Relaxed crystal structures

Bi14PdBr16 (P-1), relaxed in r2SCAN+rVV10:
{"group": "P-1", "cell": {"a": 10.794, "b": 10.954, "c": 11.129, "alpha": 118.42, "beta": 108.94, "gamma": 91.59}, "sites": [["Bi", "2i", 0.0001, 0.8112, 0.699], ["Bi", "2i", 0, 0.3056, 0.0927], ["Bi", "2i", 0.1546, 0.9389, 0.236], ["Bi", "2i", 0.1556, 0.1248, 0.8945], ["Bi", "2i", 0.2538, 0.9022, 0.9875], ["Bi", "2i", 0.351, 0.3937, 0.7857], ["Bi", "2i", 0.3751, 0.6596, 0.5256], ["Pd", "1a", 0, 0, 0], ["Br", "2i", 0.1288, 0.6733, 0.3637], ["Br", "2i", 0.1688, 0.1374, 0.6001], ["Br", "2i", 0.2056, 0.515, 0.6165], ["Br", "2i", 0.205, 0.4743, 0.9618], ["Br", "2i", 0.3684, 0.3752, 0.2928], ["Br", "2i", 0.4213, 0.9249, 0.7734], ["Br", "2i", 0.4943, 0.2141, 0.5792], ["Br", "2i", 0.4948, 0.3026, 0.9839]]}

Bi2B3Br3 (I4/mcm), relaxed in r2SCAN+rVV10:
{"group": "I4/mcm", "cell": {"a": 13.721, "c": 18.542}, "sites": [["Bi", "32m", 0.0606, 0.1461, 0.1781], ["B", "16l", 0.5458, 0.0458, 0.0776], ["B", "16l", 0.0749, 0.5749, 0.0481], ["B", "16k", 0.9718, 0.6203, 0], ["Br", "16l", 0.595, 0.095, 0.1691], ["Br", "16l", 0.1602, 0.6602, 0.1045], ["Br", "16k", 0.9369, 0.7588, 0]]}

Bi3B4Br5 (R3), relaxed in r2SCAN+rVV10:
{"group": "R3", "cell": {"a": 14.007, "c": 17.242}, "sites": [["Bi", "9b", 0.1291, -0.0049, 0.106], ["Bi", "9b", 0.1273, -0.0085, 0.8916], ["Bi", "9b", 0.2101, 0.2, -0.0008], ["Br", "9b", 0.318, 0.2096, 0.1774], ["Br", "9b", 0.0993, 0.1796, 0.6838], ["Br", "9b", 0.901, 0.819, 0.3459], ["Br", "9b", 0.2942, 0.131, 0.5587], ["Br", "9b", 0.7062, 0.8666, 0.4698], ["B", "9b", 0.0466, 0.0846, 0.5921], ["B", "9b", 0.9534, 0.9151, 0.4365], ["B", "9b", 0.1376, 0.0619, 0.5329], ["B", "9b", 0.8628, 0.938, 0.4959]]}

Bi3B4Br5 (P1), relaxed in r2SCAN+rVV10:
{"group": "P1", "cell": {"a": 10.123, "b": 9.688, "c": 9.809, "alpha": 88.92, "beta": 90.84, "gamma": 87.67}, "sites": [["Bi", "1a", 0.149, 0.886, 0.182], ["Bi", "1a", -0.0035, 0.2138, 0.1887], ["Bi", "1a", 0.8578, 0.8855, 0.1025], ["Bi", "1a", 0.1959, 1.023, 0.768], ["Bi", "1a", 0.0188, 0.2781, 0.8697], ["Bi", "1a", 0.8876, 1.0037, 0.7535], ["Bi", "1a", 0.2742, 0.1385, 1.0456], ["Bi", "1a", 0.7561, 0.1729, 1.002], ["Bi", "1a", 1.0663, 0.7654, -0.096], ["Br", "1a", 0.5276, 0.981, 0.0602], ["Br", "1a", -0.0231, 0.5107, 1.0993], ["Br", "1a", -0.0086, 1.0157, 0.4736], ["Br", "1a", 0.7744, 0.7458, 0.5396], ["Br", "1a", 0.4767, 0.8032, 0.7769], ["Br", "1a", 0.7091, 0.5062, 0.845], ["Br", "1a", 0.2186, 0.2907, 0.524], ["Br", "1a", 0.526, 0.2279, 0.3114], ["Br", "1a", 0.2863, 0.5355, 0.2375], ["Br", "1a", 0.8265, 0.3568, 0.5079], ["Br", "1a", 0.4391, 0.8649, 0.3957], ["Br", "1a", 0.3353, 0.4621, 0.8673], ["Br", "1a", 0.1647, 0.6759, 0.5709], ["Br", "1a", 0.5456, 0.1738, 0.6969], ["Br", "1a", 0.6526, 0.5799, 0.215], ["B", "1a", 0.625, 0.6246, 0.5439], ["B", "1a", 0.4837, 0.6526, 0.6479], ["B", "1a", 0.5947, 0.5087, 0.6822], ["B", "1a", 0.368, 0.4121, 0.5369], ["B", "1a", 0.51, 0.3838, 0.434], ["B", "1a", 0.3992, 0.5284, 0.3997], ["B", "1a", 0.6498, 0.4433, 0.5238], ["B", "1a", 0.4693, 0.6779, 0.4689], ["B", "1a", 0.4203, 0.4891, 0.691], ["B", "1a", 0.3433, 0.5929, 0.5586], ["B", "1a", 0.5225, 0.3594, 0.6143], ["B", "1a", 0.572, 0.5482, 0.3904]]}

BiOBr (P4/nmm), relaxed in LDA:
{"group": "P4/nmm", "origin": 2, "cell": {"a": 3.883, "c": 7.885}, "sites": [["Bi", "2c", 0.25, 0.25, 0.1576], ["O", "2a", 0.75, 0.25, 0], ["Br", "2c", 0.25, 0.25, 0.6517]]}

Bi2B3Br3 (P1), no spin, relaxed in r2SCAN+rVV10:
{"group": "P1", "cell": {"a": 9.443, "b": 13.373, "c": 13.688, "alpha": 58.41, "beta": 44.76, "gamma": 46.45}, "sites": [["Bi", "1a", 0.519, 0.685, 0.569], ["Bi", "1a", 0.8341, 0.3683, 0.517], ["Bi", "1a", 0.7464, 0.6093, 0.2927], ["Bi", "1a", 0.2638, 0.6998, 0.3925], ["Bi", "1a", 0.0367, 0.771, 0.671], ["Bi", "1a", 0.159, 0.4918, 0.6569], ["Bi", "1a", 0.6562, 0.3792, 0.3883], ["Bi", "1a", 0.3389, 0.4824, 0.7818], ["Br", "1a", 0.4327, 0.1048, 0.7155], ["Br", "1a", 0.9464, 0.3046, 0.039], ["Br", "1a", 0.3929, 0.9081, 0.054], ["Br", "1a", 0.4436, 1.0005, 0.3075], ["Br", "1a", -0.0602, 0.8011, 0.9738], ["Br", "1a", 0.4884, 0.1821, 0.9764], ["Br", "1a", -0.2114, 0.3776, 0.8082], ["Br", "1a", 0.7341, 0.0618, 0.3566], ["Br", "1a", 0.5133, 0.7481, -0.1786], ["Br", "1a", 1.0838, 0.7202, 0.2152], ["Br", "1a", 0.1499, 1.0372, 0.6673], ["Br", "1a", 0.3742, 0.3546, 1.1981], ["B", "1a", 0.1698, 0.0751, 0.8734], ["B", "1a", 0.9457, 0.1661, 0.0261], ["B", "1a", 0.1509, 0.9844, 0.0318], ["B", "1a", 0.7122, 1.0254, 0.1506], ["B", "1a", -0.0627, 0.9348, 0.9967], ["B", "1a", 0.7315, 0.1148, 0.9927], ["B", "1a", -0.125, 0.2014, 0.9161], ["B", "1a", 0.8452, 0.0562, 0.1721], ["B", "1a", 0.2075, 0.9096, -0.0767], ["B", "1a", 1.0061, 0.898, 0.1077], ["B", "1a", 0.0374, 1.0438, 0.8521], ["B", "1a", 0.6759, 0.1905, 1.1]]}

Bi2B3Br3 (P1), relaxed in r2SCAN+rVV10:
{"group": "P1", "cell": {"a": 9.443, "b": 13.375, "c": 13.69, "alpha": 58.4, "beta": 44.75, "gamma": 46.45}, "sites": [["Bi", "1a", 0.519, 0.685, 0.569], ["Bi", "1a", 0.8349, 0.3684, 0.5165], ["Bi", "1a", 0.7479, 0.6096, 0.2921], ["Bi", "1a", 0.2659, 0.7, 0.391], ["Bi", "1a", 0.0374, 0.7709, 0.6701], ["Bi", "1a", 0.1607, 0.4918, 0.6551], ["Bi", "1a", 0.6585, 0.3793, 0.3868], ["Bi", "1a", 0.339, 0.4822, 0.781], ["Br", "1a", 0.4336, 0.1052, 0.7145], ["Br", "1a", 0.9477, 0.3044, 0.0383], ["Br", "1a", 0.3949, 0.908, 0.0525], ["Br", "1a", 0.4454, 1, 0.3068], ["Br", "1a", -0.0587, 0.8011, 0.9726], ["Br", "1a", 0.489, 0.1822, 0.9761], ["Br", "1a", -0.2114, 0.3779, 0.808], ["Br", "1a", 0.7364, 0.0612, 0.3556], ["Br", "1a", 0.5148, 0.7485, -0.1802], ["Br", "1a", 1.0863, 0.7198, 0.2136], ["Br", "1a", 0.1506, 1.0377, 0.6664], ["Br", "1a", 0.3754, 0.354, 1.198], ["B", "1a", 0.1709, 0.0753, 0.8724], ["B", "1a", 0.9471, 0.1659, 0.0253], ["B", "1a", 0.1526, 0.9843, 0.0306], ["B", "1a", 0.7139, 1.0251, 0.1497], ["B", "1a", -0.0613, 0.9348, 0.9957], ["B", "1a", 0.7326, 0.1148, 0.9921], ["B", "1a", -0.1241, 0.2015, 0.9155], ["B", "1a", 0.847, 0.0558, 0.1711], ["B", "1a", 0.2089, 0.9098, -0.0779], ["B", "1a", 1.008, 0.8977, 0.1065], ["B", "1a", 0.0383, 1.0441, 0.8512], ["B", "1a", 0.6772, 0.1902, 1.0994]]}

Bi8PdO8Br12 (C2/m), relaxed in r2SCAN+rVV10:
{"group": "C2/m", "cell": {"a": 11.148, "b": 11.158, "c": 10.697, "beta": 105.19}, "sites": [["Pd", "2a", 0, 0, 0], ["Br", "4i", 0.2244, 0, 0.0025], ["Br", "4g", 0, 0.2235, 0], ["Br", "4i", 0.0576, 0, 0.2358], ["Br", "8j", 0.3094, 0.2503, 0.239], ["Br", "4i", 0.5555, 0, 0.2255], ["Bi", "4i", 0.3486, 0, 0.3733], ["Bi", "4i", 0.841, 0, 0.3825], ["Bi", "8j", 0.0957, 0.255, 0.3818], ["O", "8j", 0.25, 0.1231, 0.4965], ["O", "4h", 0, 0.1238, 0.5], ["O", "4h", 0, 0.3781, 0.5]]}

Bi3V2Br4 (P-1), relaxed in r2SCAN+rVV10:
{"group": "P-1", "cell": {"a": 7.414, "b": 7.448, "c": 12.055, "alpha": 84.09, "beta": 84.29, "gamma": 60.19}, "sites": [["Bi", "2i", 0.0004, 0.3398, 0.4326], ["Bi", "2i", 0.327, 0.9844, 0.5695], ["Bi", "2i", 0.3502, 0.6691, 0.4225], ["V", "2i", 0.006, 0.2503, 0.0004], ["V", "2i", 0.4914, 0.75, 0.0005], ["Br", "2i", 0.1452, 0.9051, 0.1268], ["Br", "2i", 0.1606, 0.4037, 0.1253], ["Br", "2i", 0.3419, 0.5968, 0.8724], ["Br", "2i", 0.3527, 0.0978, 0.8742]]}

Bi3Mg2Br4 (P3), relaxed in r2SCAN+rVV10:
{"group": "P3", "cell": {"a": 7.628, "c": 22.541}, "sites": [["Mg", "1a", 0, 0, 0.14], ["Mg", "3d", 0.4994, 0.0005, 0.1405], ["Mg", "1a", 0, 0, 0.8623], ["Mg", "3d", 0.4989, -0.0004, 0.8618], ["Br", "1c", "2/3", "1/3", 0.2079], ["Br", "3d", 0.1691, 0.333, 0.2069], ["Br", "1b", "1/3", "2/3", 0.0738], ["Br", "3d", 0.8328, 0.6661, 0.0736], ["Br", "1c", "2/3", "1/3", 0.9286], ["Br", "3d", 0.1667, 0.3339, 0.9287], ["Br", "1b", "1/3", "2/3", 0.7943], ["Br", "3d", 0.8361, 0.667, 0.7954], ["Bi", "3d", 0.3385, 0.0046, 0.3695], ["Bi", "1a", 0, 0, 0.4419], ["Bi", "1b", "1/3", "2/3", 0.4424], ["Bi", "1c", "2/3", "1/3", 0.4452], ["Bi", "3d", 0.6677, -0.0001, 0.5584], ["Bi", "3d", 0.3343, -0.0006, 0.6321]]}

Bi3Mg2Br4 (P3), no spin, relaxed in r2SCAN+rVV10:
{"group": "P3", "cell": {"a": 7.59, "c": 22.863}, "sites": [["Mg", "1a", 0, 0, 0.137], ["Mg", "3d", 0.4993, 0.0004, 0.1375], ["Mg", "1a", 0, 0, 0.8623], ["Mg", "3d", 0.5006, -0.0004, 0.8619], ["Br", "1c", "2/3", "1/3", 0.2042], ["Br", "3d", 0.1691, 0.333, 0.2032], ["Br", "1b", "1/3", "2/3", 0.0713], ["Br", "3d", 0.8328, 0.6661, 0.0712], ["Br", "1c", "2/3", "1/3", 0.9279], ["Br", "3d", 0.1672, 0.3338, 0.9281], ["Br", "1b", "1/3", "2/3", 0.7951], ["Br", "3d", 0.831, 0.667, 0.796], ["Bi", "3d", 0.3348, 0.0007, 0.3644], ["Bi", "3d", 0.6675, -0.0001, 0.438], ["Bi", "1a", 0, 0, 0.5632], ["Bi", "1b", "1/3", "2/3", 0.5598], ["Bi", "1c", "2/3", "1/3", 0.5629], ["Bi", "3d", 0.6613, -0.005, 0.6356]]}

Bi3Mg2Br4 (P3), relaxed in r2SCAN+rVV10:
{"group": "P3", "cell": {"a": 7.589, "c": 22.861}, "sites": [["Mg", "1a", 0, 0, 0.137], ["Mg", "3d", 0.4993, 0.0004, 0.1375], ["Mg", "1a", 0, 0, 0.8623], ["Mg", "3d", 0.5006, -0.0004, 0.8619], ["Br", "1c", "2/3", "1/3", 0.2042], ["Br", "3d", 0.1691, 0.333, 0.2032], ["Br", "1b", "1/3", "2/3", 0.0713], ["Br", "3d", 0.8328, 0.6661, 0.0711], ["Br", "1c", "2/3", "1/3", 0.9279], ["Br", "3d", 0.1672, 0.3338, 0.9281], ["Br", "1b", "1/3", "2/3", 0.795], ["Br", "3d", 0.831, 0.667, 0.796], ["Bi", "3d", 0.3349, 0.0008, 0.3644], ["Bi", "3d", 0.6675, -0.0001, 0.438], ["Bi", "1a", 0, 0, 0.5632], ["Bi", "1b", "1/3", "2/3", 0.5598], ["Bi", "1c", "2/3", "1/3", 0.5628], ["Bi", "3d", 0.6612, -0.005, 0.6355]]}

Bi10PdO9Br10 (P-4), relaxed in r2SCAN+rVV10:
{"group": "P-4", "cell": {"a": 8.959, "c": 8.054}, "sites": [["Pd", "1a", 0, 0, 0], ["O", "1c", 0.5, 0.5, 0], ["O", "4h", 0.3964, 0.7985, -0.0029], ["O", "4h", 0.3132, 0.1113, 0.0093], ["Bi", "4h", 0.1293, 0.2112, 0.1774], ["Bi", "2g", 0.5, 0, 0.1497], ["Bi", "4h", 0.2986, 0.6042, 0.1481], ["Br", "4h", 0.2027, 0.9012, 0.3428], ["Br", "4h", 0.408, 0.301, 0.3518], ["Br", "2g", 0, 0.5, 0.3408]]}
